Relaxed structures from a DFT study of these cases, among others:
- the vacancy left by removing a top In atom (originally bonded to 6 F) and 3 F on InF3(01-12)
- the etch reaction InF3(s) + 2 Hacac(g) → InF(acac)2(g) + 2 HF(g) of bulk InF3 (R-3c)
- the reaction In* + 3 F* + 2 Hacac(g) → In vacancy + InF(acac)2(g) + 2 HF(g) at a top In atom (originally bonded to 6 F) on InF3(01-12)
- the reaction In* + 3 F* → In vacancy + InF3(g) at a top In atom (originally bonded to 6 F) on InF3(01-12)
- the reaction In(acac)* + F* + Sn(acac)2(g) → In(acac)2* + SnF(acac)(g) at a top In atom (originally bonded to 6 F) on InF3(01-12)
- the reaction In* + 3 F* + 2 Sn(acac)2(g) → In vacancy + InF(acac)2(g) + 2 SnF(acac)(g) at a top In atom (originally bonded to 6 F) on InF3(01-12)
- a top In atom (originally bonded to 6 F) carrying 1 acac (the surface has 1 F fewer) on InF3(01-12)
- a top In atom (originally bonded to 6 F) carrying 2 acac (the surface has 2 F fewer) on InF3(01-12)

They can include metastable forms and reference structures, such as a clean host or a free molecule. Learned potentials proposed many of the starting structures, and made any amorphous part.

A slab (C10F70H14In24O4), relaxed in r2SCAN+rVV10 with the first 24 atoms held:
122
Lattice="11.4597 0 0 5.7299 10.2496 0 0 0 30" pbc="T T F"
F 4.925 1.24 6.003
F 10.655 1.24 6.003
F 7.801 6.435 6
F 13.531 6.436 6
F 10.554 8.828 6.565
F 16.284 8.828 6.565
F 7.689 9.105 6.56
F 13.419 9.105 6.56
F 5.389 3.709 6.727
F 11.118 3.709 6.727
F 2.524 3.971 6.723
F 8.254 3.971 6.723
In 0.406 0.037 7.272
In 6.136 0.037 7.272
F 1.966 1.437 7.312
F 7.696 1.437 7.312
In 3.796 2.465 7.317
In 9.526 2.465 7.317
In 6.662 5.218 7.319
In 12.392 5.218 7.319
F 4.825 6.239 7.313
F 10.555 6.239 7.314
In 9 7.645 7.278
In 14.73 7.645 7.277
F 4.715 0.981 8.476
F 10.488 1.022 8.49
F 7.574 6.708 8.468
F 13.286 6.718 8.463
F 9.603 8.386 9.129
F 15.361 8.375 9.121
F 6.764 9.579 9.137
F 12.488 9.561 9.112
F 3.745 3.349 9.197
F 9.428 3.356 9.19
F 6.589 4.346 9.216
F 12.354 4.278 9.169
F 8.732 0.873 10.544
F 11.558 6.753 10.493
F 2.978 0.892 10.58
F 14.532 5.887 10.582
F 5.836 6.766 10.558
F 5.954 1.771 10.661
F 8.756 5.952 10.706
F 11.669 1.75 10.767
In 6.941 0 11.077
In 4.093 2.553 11.1
In 9.792 2.57 11.091
In 12.673 5.096 11.063
In 15.499 7.647 11.084
In 9.812 7.681 11.087
In 6.939 10.231 11.122
In 6.919 5.103 11.152
F 10.811 4.31 11.541
F 13.637 8.461 11.459
F 10.842 9.426 11.546
F 8.007 8.538 11.646
F 16.609 9.324 11.58
F 2.317 3.443 11.654
F 8.005 3.426 11.685
F 5.131 4.219 11.724
F 7.147 0.704 13.025
F 4.28 1.739 13.043
F 9.904 1.768 13.015
F 12.992 5.891 12.961
F 4.31 6.79 12.967
F 10.225 7.141 13.034
F 1.506 0.571 13.121
F 7.128 5.848 13.076
F 12.031 3.396 13.649
F 14.922 9.204 13.678
F 6.373 3.465 14.265
F 9.417 9.601 14.392
F 9.213 4.229 14.463
F 3.288 3.88 14.572
F 12.263 8.577 14.597
F 6.093 8.624 14.728
In 10.466 2.658 14.81
In 12.964 4.883 14.777
In 15.717 7.641 14.843
In 4.732 2.365 14.933
In 13.521 10.205 14.854
In 7.374 5.159 15.028
In 10.355 7.819 14.999
In 7.507 10.126 15.046
F 8.465 6.97 15.177
F 11.331 6.002 15.323
F 11.482 0.948 15.414
F 5.518 6.136 15.529
F 6.032 0.84 15.571
F 8.828 1.597 15.585
F 14.199 6.368 15.557
O 2.944 1.577 16.073
F 11.849 3.609 16.14
F 14.728 8.99 16.16
O 5.244 3.421 16.656
O 8.192 9.173 16.769
F 7.799 4.796 16.92
O 10.686 8.106 17.046
C 2.606 2.079 17.239
H 0.693 1.066 17.328
H 6.024 7.303 17.324
C 4.5 3.709 17.633
C 7.825 8.325 17.649
H 5.79 9.028 17.674
C 3.259 3.105 17.904
C 6.369 8.143 17.937
C 1.454 1.475 17.981
C 10.116 7.451 17.988
H 11.192 5.646 18.057
C 8.765 7.549 18.332
H 6.074 4.923 18.367
H 4.467 5.689 18.354
H 1.843 0.674 18.616
H 12.452 2.225 18.62
C 5.014 4.763 18.561
C 10.996 6.49 18.727
H 2.785 3.421 18.823
H 11.954 6.964 18.94
H 6.195 7.876 18.979
H 8.398 6.888 19.103
H 4.829 4.501 19.603
H 10.54 6.117 19.642

A slab (C10F70H14In24O4), relaxed in r2SCAN+rVV10 with the first 24 atoms held:
122
Lattice="11.4597 0 0 5.7299 10.2496 0 0 0 30" pbc="T T F"
F 4.925 1.24 6.003
F 10.655 1.24 6.003
F 7.801 6.435 6
F 13.531 6.436 6
F 10.554 8.828 6.565
F 16.284 8.828 6.565
F 7.689 9.105 6.56
F 13.419 9.105 6.56
F 5.389 3.709 6.727
F 11.118 3.709 6.727
F 2.524 3.971 6.723
F 8.254 3.971 6.723
In 0.406 0.037 7.272
In 6.136 0.037 7.272
F 1.966 1.437 7.312
F 7.696 1.437 7.312
In 3.796 2.465 7.317
In 9.526 2.465 7.317
In 6.662 5.218 7.319
In 12.392 5.218 7.319
F 4.825 6.239 7.313
F 10.555 6.239 7.314
In 9 7.645 7.278
In 14.73 7.645 7.277
F 4.715 0.981 8.476
F 10.488 1.022 8.49
F 7.575 6.707 8.469
F 13.286 6.718 8.463
F 9.602 8.385 9.13
F 15.361 8.375 9.121
F 6.764 9.578 9.136
F 12.489 9.561 9.111
F 3.745 3.349 9.197
F 9.428 3.357 9.19
F 6.589 4.345 9.215
F 12.353 4.278 9.169
F 8.731 0.873 10.545
F 11.557 6.753 10.493
F 2.977 0.893 10.577
F 14.532 5.888 10.581
F 5.836 6.766 10.557
F 5.954 1.772 10.661
F 8.756 5.952 10.709
F 11.668 1.75 10.766
In 6.941 0.001 11.077
In 4.093 2.552 11.1
In 9.792 2.571 11.09
In 12.673 5.097 11.063
In 15.499 7.647 11.083
In 9.811 7.682 11.089
In 6.939 10.231 11.12
In 6.918 5.102 11.151
F 10.811 4.31 11.543
F 13.636 8.461 11.457
F 10.84 9.428 11.544
F 8.006 8.54 11.647
F 16.609 9.325 11.58
F 2.317 3.442 11.653
F 8.005 3.426 11.686
F 5.13 4.218 11.723
F 7.144 0.701 13.027
F 4.28 1.74 13.044
F 9.905 1.768 13.015
F 12.992 5.891 12.961
F 4.311 6.789 12.966
F 10.228 7.147 13.036
F 1.51 0.578 13.116
F 7.124 5.848 13.075
F 12.034 3.396 13.65
F 14.916 9.201 13.677
F 6.373 3.465 14.266
F 9.419 9.604 14.398
F 9.213 4.233 14.458
F 3.289 3.882 14.574
F 12.261 8.577 14.616
F 6.094 8.627 14.71
In 10.465 2.662 14.808
In 12.965 4.885 14.778
In 15.721 7.642 14.842
In 4.732 2.366 14.935
In 13.522 10.207 14.856
In 7.374 5.16 15.026
In 10.351 7.818 15.004
In 7.506 10.13 15.04
F 8.459 6.973 15.17
F 11.331 6.002 15.322
F 11.479 0.949 15.411
F 5.521 6.14 15.533
F 6.034 0.842 15.574
F 8.827 1.601 15.584
F 14.201 6.372 15.555
O 2.943 1.581 16.073
F 11.848 3.61 16.14
F 14.736 8.995 16.16
O 5.245 3.421 16.658
O 8.176 9.18 16.769
F 7.807 4.793 16.917
O 10.653 8.083 17.058
C 2.604 2.082 17.238
H 0.692 1.069 17.325
H 5.992 7.278 17.381
C 4.502 3.708 17.636
C 7.791 8.331 17.64
H 5.753 9.028 17.58
C 3.26 3.107 17.905
C 6.33 8.168 17.921
C 1.45 1.482 17.979
H 11.096 5.589 18.034
C 10.065 7.421 17.985
C 8.713 7.537 18.323
H 6.076 4.923 18.369
H 4.464 5.68 18.379
H 1.836 0.685 18.62
H 12.446 2.235 18.612
C 5.019 4.756 18.57
C 10.922 6.431 18.713
H 2.785 3.423 18.824
H 11.892 6.879 18.928
H 6.145 7.992 18.981
H 8.331 6.869 19.082
H 4.845 4.481 19.611
H 10.459 6.059 19.625

A slab (C10F70H14In24O4), relaxed in r2SCAN+rVV10 with the first 24 atoms held:
122
Lattice="11.4597 0 0 5.7299 10.2496 0 0 0 30" pbc="T T F"
F 4.925 1.24 6.003
F 10.655 1.24 6.003
F 7.801 6.435 6
F 13.531 6.436 6
F 10.554 8.828 6.565
F 16.284 8.828 6.565
F 7.689 9.105 6.56
F 13.419 9.105 6.56
F 5.389 3.709 6.727
F 11.118 3.709 6.727
F 2.524 3.971 6.723
F 8.254 3.971 6.723
In 0.406 0.037 7.272
In 6.136 0.037 7.272
F 1.966 1.437 7.312
F 7.696 1.437 7.312
In 3.796 2.465 7.317
In 9.526 2.465 7.317
In 6.662 5.218 7.319
In 12.392 5.218 7.319
F 4.825 6.239 7.313
F 10.555 6.239 7.314
In 9 7.645 7.278
In 14.73 7.645 7.277
F 4.71 0.978 8.475
F 10.444 0.983 8.477
F 7.575 6.703 8.469
F 13.281 6.729 8.461
F 9.622 8.352 9.141
F 15.367 8.386 9.114
F 6.767 9.594 9.142
F 12.489 9.564 9.111
F 3.702 3.336 9.196
F 9.502 3.353 9.196
F 6.614 4.295 9.174
F 12.342 4.325 9.206
F 5.839 6.772 10.479
F 3.002 0.863 10.602
F 8.754 0.852 10.626
F 5.957 1.753 10.648
F 8.798 5.906 10.649
F 14.527 5.897 10.604
F 11.564 6.722 10.587
F 11.693 1.747 10.693
In 4.099 2.55 11.091
In 9.832 2.561 11.101
In 6.931 5.109 11.075
In 12.7 5.081 11.132
In 9.795 7.651 11.111
In 15.519 7.651 11.068
In 6.947 10.242 11.136
In 12.663 10.232 11.078
F 13.638 8.437 11.414
F 8.023 3.421 11.566
F 5.085 4.298 11.552
F 7.987 8.527 11.618
F 16.626 9.324 11.607
F 10.86 9.359 11.592
F 2.311 3.397 11.704
F 10.903 4.222 11.72
F 7.156 6 12.949
F 7.068 0.672 13.037
F 4.312 1.737 13.005
F 10.097 1.768 13.031
F 4.45 6.865 12.963
F 10.077 6.952 13.045
F 1.42 0.659 13.146
F 13.095 5.791 13.055
F 6.4 3.47 13.639
F 14.804 9.168 13.614
F 12.158 3.333 14.121
F 9.016 4.144 14.105
F 9.156 9.216 14.271
F 3.686 4.12 14.541
F 12.066 8.52 14.612
In 4.978 2.528 14.804
In 7.248 5.022 14.774
In 4.359 7.791 14.81
In 13.388 10.076 14.842
In 10.344 2.72 14.853
F 5.927 9.133 14.905
In 13.234 4.935 14.956
In 10.232 7.57 15.016
In 1.869 0.123 15.08
F 11.332 5.801 15.27
F 8.792 1.435 15.417
F 5.754 6.383 15.441
F 14.329 6.589 15.54
F 6.042 0.927 15.604
F 3.297 1.555 15.58
F 8.504 6.465 15.551
O 11.84 1.536 16.148
F 6.2 3.753 16.109
F 14.715 9.067 16.151
O 9.658 3.655 16.595
O 8.225 9.143 16.68
F 13.129 4.105 16.759
O 10.667 7.964 17.025
C 11.926 1.825 17.42
H 5.971 7.463 17.542
H 2.511 1.109 17.553
H 5.827 9.224 17.617
C 7.835 8.436 17.662
C 9.868 3.248 17.782
C 6.378 8.368 18.007
C 10.102 7.512 18.079
C 1.703 1.46 18.181
C 10.926 2.431 18.181
H 11.39 5.866 18.428
C 8.756 7.694 18.416
H 7.938 3.274 18.617
H 8.737 4.835 18.627
H 2.041 2.36 18.695
C 8.897 3.769 18.794
H 1.474 0.705 18.937
C 11.004 6.728 18.983
H 6.222 8.279 19.081
H 11.1 2.392 19.248
H 11.872 7.342 19.23
H 8.387 7.2 19.304
H 9.212 3.585 19.819
H 10.512 6.4 19.897

A slab (C10F70H14In24O4), relaxed in r2SCAN+rVV10 with the first 24 atoms held:
122
Lattice="11.4597 0 0 5.7299 10.2496 0 0 0 30" pbc="T T F"
F 4.925 1.24 6.003
F 10.655 1.24 6.003
F 7.801 6.435 6
F 13.531 6.436 6
F 10.554 8.828 6.565
F 16.284 8.828 6.565
F 7.689 9.105 6.56
F 13.419 9.105 6.56
F 5.389 3.709 6.727
F 11.118 3.709 6.727
F 2.524 3.971 6.723
F 8.254 3.971 6.723
In 0.406 0.037 7.272
In 6.136 0.037 7.272
F 1.966 1.437 7.312
F 7.696 1.437 7.312
In 3.796 2.465 7.317
In 9.526 2.465 7.317
In 6.662 5.218 7.319
In 12.392 5.218 7.319
F 4.825 6.239 7.313
F 10.555 6.239 7.314
In 9 7.645 7.278
In 14.73 7.645 7.277
F 4.722 0.984 8.476
F 10.444 0.975 8.474
F 7.585 6.692 8.473
F 13.272 6.738 8.457
F 9.614 8.364 9.138
F 15.355 8.41 9.103
F 6.775 9.568 9.125
F 12.503 9.588 9.12
F 3.698 3.315 9.21
F 9.495 3.328 9.216
F 6.622 4.277 9.165
F 12.331 4.33 9.207
F 5.824 6.766 10.439
F 3.006 0.864 10.585
F 14.52 5.899 10.575
F 11.557 6.732 10.574
F 8.759 0.867 10.67
F 11.671 1.748 10.695
F 5.936 1.761 10.701
F 8.794 5.915 10.659
In 15.511 7.652 11.041
In 4.075 2.549 11.13
In 9.829 2.579 11.149
In 6.919 5.111 11.055
In 12.695 5.094 11.128
In 9.793 7.665 11.107
In 6.941 10.242 11.098
In 12.667 10.242 11.094
F 13.638 8.445 11.431
F 5.071 4.303 11.539
F 8.024 3.451 11.609
F 7.988 8.541 11.628
F 16.625 9.323 11.575
F 10.857 9.378 11.579
F 2.283 3.396 11.702
F 10.905 4.239 11.752
F 7.113 6.03 12.913
F 4.414 6.877 12.934
F 7.06 0.713 13.048
F 13.103 5.798 13.038
F 10.091 7.013 13.047
F 1.484 0.709 13.063
F 4.216 1.766 13.096
F 10.093 1.842 13.108
F 14.844 9.277 13.603
F 6.351 3.5 13.65
F 12.22 3.331 14.249
F 9.363 9.374 14.223
F 8.962 4.157 14.252
F 3.695 4.175 14.512
F 6.131 8.924 14.595
F 12.133 8.596 14.654
In 7.193 5.093 14.75
In 15.843 7.847 14.756
In 1.927 0.051 14.95
In 4.95 2.577 14.857
In 10.356 2.776 14.949
In 13.437 10.17 14.854
In 13.249 5.008 14.974
In 10.278 7.639 15.017
F 11.362 5.867 15.211
F 8.483 6.569 15.416
F 8.724 1.576 15.519
F 5.679 6.377 15.462
F 14.278 6.745 15.457
F 6.019 0.958 15.609
O 3.169 1.652 15.882
O 11.818 1.191 15.96
F 6.2 3.808 16.119
F 14.862 9.194 16.122
O 8.31 9.086 16.575
F 10.339 3.711 16.692
F 13.489 4.296 16.809
O 10.729 7.919 17.034
C 2.97 1.845 17.16
H 5.847 8.984 17.213
C 11.993 1.315 17.25
C 7.883 8.36 17.534
H 4.271 3.437 17.576
H 10.087 0.497 17.709
H 5.019 1.829 17.726
H 6.047 7.303 17.731
C 1.78 1.541 17.82
C 4.112 2.409 17.919
C 6.419 8.322 17.859
C 10.103 7.358 18.002
C 10.782 1.237 18.108
H 10.287 2.211 18.062
H 11.073 5.506 18.186
C 8.751 7.568 18.293
C 10.909 6.393 18.809
H 1.798 1.657 18.894
H 6.247 8.604 18.899
H 3.916 2.441 18.987
H 11.892 6.819 19.014
H 11.043 1.013 19.14
H 8.319 7.005 19.109
H 10.416 6.099 19.735
